Relaxed crystal structures

ZrTi15O32 (P-4m2), relaxed in r2SCANh:
{"group": "P-4m2", "cell": {"a": 7.56, "c": 9.647}, "sites": [["Zr", "1a", 0, 0, 0], ["Ti", "1b", 0.5, 0.5, 0], ["Ti", "2g", 0, 0.5, 0.0028], ["Ti", "4i", 0.2521, 0.2521, 0.5], ["Ti", "4j", 0.2526, 0, 0.7418], ["Ti", "4k", 0.2498, 0.5, 0.7507], ["O", "2e", 0, 0, 0.2192], ["O", "2f", 0.5, 0.5, 0.2056], ["O", "2g", 0, 0.5, 0.2158], ["O", "2g", 0, 0.5, 0.7959], ["O", "4j", 0.2524, 0, 0.5401], ["O", "4j", 0.2593, 0, 0.9474], ["O", "4k", 0.25, 0.5, 0.9563], ["O", "4k", 0.2514, 0.5, 0.5433], ["O", "8l", 0.2508, 0.2516, 0.7048]]}

GaTi15O32 (P-4m2), relaxed in r2SCANh:
{"group": "P-4m2", "cell": {"a": 7.532, "c": 9.56}, "sites": [["Ga", "1a", 0, 0, 0], ["Ti", "1b", 0.5, 0.5, 0], ["Ti", "2g", 0, 0.5, 0.0003], ["Ti", "4i", 0.2497, 0.2497, 0.5], ["Ti", "4j", 0.2474, 0, 0.25], ["Ti", "4k", 0.2499, 0.5, 0.2513], ["O", "2e", 0, 0, 0.2097], ["O", "2f", 0.5, 0.5, 0.207], ["O", "2g", 0, 0.5, 0.2086], ["O", "2g", 0, 0.5, 0.7946], ["O", "4j", 0.2495, 0, 0.4572], ["O", "4j", 0.251, 0, 0.04], ["O", "4k", 0.2504, 0.5, 0.0423], ["O", "4k", 0.2496, 0.5, 0.4574], ["O", "8l", 0.2503, 0.2517, 0.707]]}

LuTi15O32 (P-4m2), relaxed in r2SCANh:
{"group": "P-4m2", "cell": {"a": 7.577, "c": 9.675}, "sites": [["Lu", "1a", 0, 0, 0], ["Ti", "1b", 0.5, 0.5, 0], ["Ti", "2g", 0, 0.5, 0.0035], ["Ti", "4i", 0.2533, 0.2533, 0.5], ["Ti", "4j", 0.2516, 0, 0.7437], ["Ti", "4k", 0.2499, 0.5, 0.7518], ["O", "2e", 0, 0, 0.2286], ["O", "2f", 0.5, 0.5, 0.2057], ["O", "2g", 0, 0.5, 0.2278], ["O", "2g", 0, 0.5, 0.7975], ["O", "4j", 0.2474, 0, 0.5351], ["O", "4j", 0.2664, 0, 0.9411], ["O", "4k", 0.2479, 0.5, 0.541], ["O", "4k", 0.2508, 0.5, 0.9553], ["O", "8l", 0.2521, 0.2529, 0.7033]]}

Ti15TaO32 (P-4m2), relaxed in r2SCANh:
{"group": "P-4m2", "cell": {"a": 7.57, "c": 9.554}, "sites": [["Ti", "1a", 0, 0, 0], ["Ti", "2g", 0, 0.5, 0.0017], ["Ti", "4i", 0.2476, 0.2476, 0.5], ["Ti", "4j", 0.2492, 0, 0.7503], ["Ti", "4k", 0.2454, 0.5, 0.742], ["Ta", "1b", 0.5, 0.5, 0], ["O", "2e", 0, 0, 0.2069], ["O", "2f", 0.5, 0.5, 0.2096], ["O", "2g", 0, 0.5, 0.2061], ["O", "2g", 0, 0.5, 0.7911], ["O", "4j", 0.2495, 0, 0.5423], ["O", "4j", 0.2504, 0, 0.9579], ["O", "4k", 0.2488, 0.5, 0.5416], ["O", "4k", 0.2486, 0.5, 0.9565], ["O", "8l", 0.2495, 0.2498, 0.2929]]}

Ti15GeO32 (P-4m2), relaxed in r2SCANh:
{"group": "P-4m2", "cell": {"a": 7.513, "c": 9.566}, "sites": [["Ge", "1a", 0, 0, 0], ["Ti", "1b", 0.5, 0.5, 0], ["Ti", "2g", 0, 0.5, -0.0041], ["Ti", "4i", 0.2493, 0.2493, 0.5], ["Ti", "4j", 0.2508, 0, 0.7529], ["Ti", "4k", 0.2509, 0.5, 0.7493], ["O", "2e", 0, 0, 0.197], ["O", "2f", 0.5, 0.5, 0.208], ["O", "2g", 0, 0.5, 0.202], ["O", "2g", 0, 0.5, 0.7911], ["O", "4j", 0.2475, 0, 0.5449], ["O", "4j", 0.2473, 0, 0.9614], ["O", "4k", 0.2509, 0.5, 0.9555], ["O", "4k", 0.2486, 0.5, 0.5425], ["O", "8l", 0.2505, 0.2494, 0.7072]]}

PbTi15O32 (P-4m2), relaxed in r2SCANh:
{"group": "P-4m2", "cell": {"a": 7.566, "c": 9.71}, "sites": [["Pb", "1a", 0, 0, 0], ["Ti", "1b", 0.5, 0.5, 0], ["Ti", "2g", 0, 0.5, -0.0014], ["Ti", "4i", 0.2527, 0.2527, 0.5], ["Ti", "4j", 0.2556, 0, 0.7387], ["Ti", "4k", 0.2513, 0.5, 0.75], ["O", "2e", 0, 0, 0.2214], ["O", "2f", 0.5, 0.5, 0.206], ["O", "2g", 0, 0.5, 0.2181], ["O", "2g", 0, 0.5, 0.796], ["O", "4j", 0.2518, 0, 0.5396], ["O", "4j", 0.2648, 0, 0.9438], ["O", "4k", 0.2513, 0.5, 0.9539], ["O", "4k", 0.251, 0.5, 0.5429], ["O", "8l", 0.252, 0.2524, 0.7032]]}

GaTi15O32 (P-4m2), relaxed in PBEsol:
{"group": "P-4m2", "cell": {"a": 7.545, "c": 9.548}, "sites": [["Ga", "1a", 0, 0, 0], ["Ti", "1b", 0.5, 0.5, 0], ["Ti", "2g", 0, 0.5, 0.0004], ["Ti", "4i", 0.2492, 0.2492, 0.5], ["Ti", "4j", 0.2488, 0, 0.7521], ["Ti", "4k", 0.2499, 0.5, 0.7495], ["O", "2e", 0, 0, 0.2112], ["O", "2f", 0.5, 0.5, 0.2087], ["O", "2g", 0, 0.5, 0.2087], ["O", "2g", 0, 0.5, 0.7909], ["O", "4j", 0.2494, 0, 0.541], ["O", "4j", 0.2528, 0, 0.957], ["O", "4k", 0.2495, 0.5, 0.5415], ["O", "4k", 0.251, 0.5, 0.957], ["O", "8l", 0.2504, 0.2514, 0.2923]]}

Ti15SnO32 (P-4m2), relaxed in r2SCANh:
{"group": "P-4m2", "cell": {"a": 7.551, "c": 9.639}, "sites": [["Ti", "1a", 0, 0, 0], ["Ti", "2g", 0, 0.5, 0.0009], ["Ti", "4i", 0.2484, 0.2484, 0.5], ["Ti", "4j", 0.2492, 0, 0.7502], ["Ti", "4k", 0.2464, 0.5, 0.7437], ["Sn", "1b", 0.5, 0.5, 0], ["O", "2e", 0, 0, 0.2066], ["O", "2f", 0.5, 0.5, 0.2136], ["O", "2g", 0, 0.5, 0.2057], ["O", "2g", 0, 0.5, 0.7886], ["O", "4j", 0.2491, 0, 0.955], ["O", "4j", 0.2499, 0, 0.5427], ["O", "4k", 0.2419, 0.5, 0.9509], ["O", "4k", 0.2494, 0.5, 0.5415], ["O", "8l", 0.2484, 0.2487, 0.7049]]}

Ti15WO32 (P-4m2), relaxed in r2SCANh:
{"group": "P-4m2", "cell": {"a": 7.577, "c": 9.516}, "sites": [["Ti", "1a", 0, 0, 0], ["Ti", "2g", 0, 0.5, 0.0036], ["Ti", "4i", 0.2478, 0.2478, 0.5], ["Ti", "4j", 0.2487, 0, 0.7504], ["Ti", "4k", 0.2427, 0.5, 0.7431], ["W", "1b", 0.5, 0.5, 0], ["O", "2e", 0, 0, 0.2088], ["O", "2f", 0.5, 0.5, 0.2029], ["O", "2g", 0, 0.5, 0.2069], ["O", "2g", 0, 0.5, 0.7906], ["O", "4j", 0.2492, 0, 0.9574], ["O", "4j", 0.25, 0, 0.5414], ["O", "4k", 0.2494, 0.5, 0.9585], ["O", "4k", 0.2497, 0.5, 0.5422], ["O", "8l", 0.25, 0.2512, 0.2921]]}

ScTi15O32 (P-4m2), relaxed in r2SCANh:
{"group": "P-4m2", "cell": {"a": 7.563, "c": 9.596}, "sites": [["Sc", "1a", 0, 0, 0], ["Ti", "1b", 0.5, 0.5, 0], ["Ti", "2g", 0, 0.5, 0.0042], ["Ti", "4i", 0.2523, 0.2523, 0.5], ["Ti", "4j", 0.2492, 0, 0.7501], ["Ti", "4k", 0.2494, 0.5, 0.7519], ["O", "2e", 0, 0, 0.2211], ["O", "2f", 0.5, 0.5, 0.2064], ["O", "2g", 0, 0.5, 0.2178], ["O", "2g", 0, 0.5, 0.7951], ["O", "4j", 0.2453, 0, 0.536], ["O", "4j", 0.2592, 0, 0.9483], ["O", "4k", 0.2468, 0.5, 0.5408], ["O", "4k", 0.2503, 0.5, 0.9565], ["O", "8l", 0.2514, 0.2526, 0.295]]}

InTi15O32 (P-4m2), relaxed in r2SCANh:
{"group": "P-4m2", "cell": {"a": 7.568, "c": 9.659}, "sites": [["In", "1a", 0, 0, 0], ["Ti", "1b", 0.5, 0.5, 0], ["Ti", "2g", 0, 0.5, 0.0006], ["Ti", "4i", 0.2511, 0.2511, 0.5], ["Ti", "4j", 0.2572, 0, 0.7426], ["Ti", "4k", 0.2498, 0.5, 0.7505], ["O", "2e", 0, 0, 0.2277], ["O", "2f", 0.5, 0.5, 0.2075], ["O", "2g", 0, 0.5, 0.2209], ["O", "2g", 0, 0.5, 0.7958], ["O", "4j", 0.2547, 0, 0.5385], ["O", "4j", 0.2637, 0, 0.9441], ["O", "4k", 0.2515, 0.5, 0.9547], ["O", "4k", 0.2529, 0.5, 0.5435], ["O", "8l", 0.2474, 0.2512, 0.7051]]}

AlTi15O32 (P-4m2), relaxed in r2SCANh:
{"group": "P-4m2", "cell": {"a": 7.518, "c": 9.522}, "sites": [["Al", "1a", 0, 0, 0], ["Ti", "1b", 0.5, 0.5, 0], ["Ti", "2g", 0, 0.5, 0.0018], ["Ti", "4i", 0.2489, 0.2489, 0.5], ["Ti", "4j", 0.246, 0, 0.2464], ["Ti", "4k", 0.25, 0.5, 0.2514], ["O", "2e", 0, 0, 0.2017], ["O", "2f", 0.5, 0.5, 0.2076], ["O", "2g", 0, 0.5, 0.2101], ["O", "2g", 0, 0.5, 0.798], ["O", "4j", 0.2462, 0, 0.0342], ["O", "4j", 0.2481, 0, 0.4557], ["O", "4k", 0.2489, 0.5, 0.4576], ["O", "4k", 0.2502, 0.5, 0.0423], ["O", "8l", 0.2494, 0.2509, 0.7081]]}
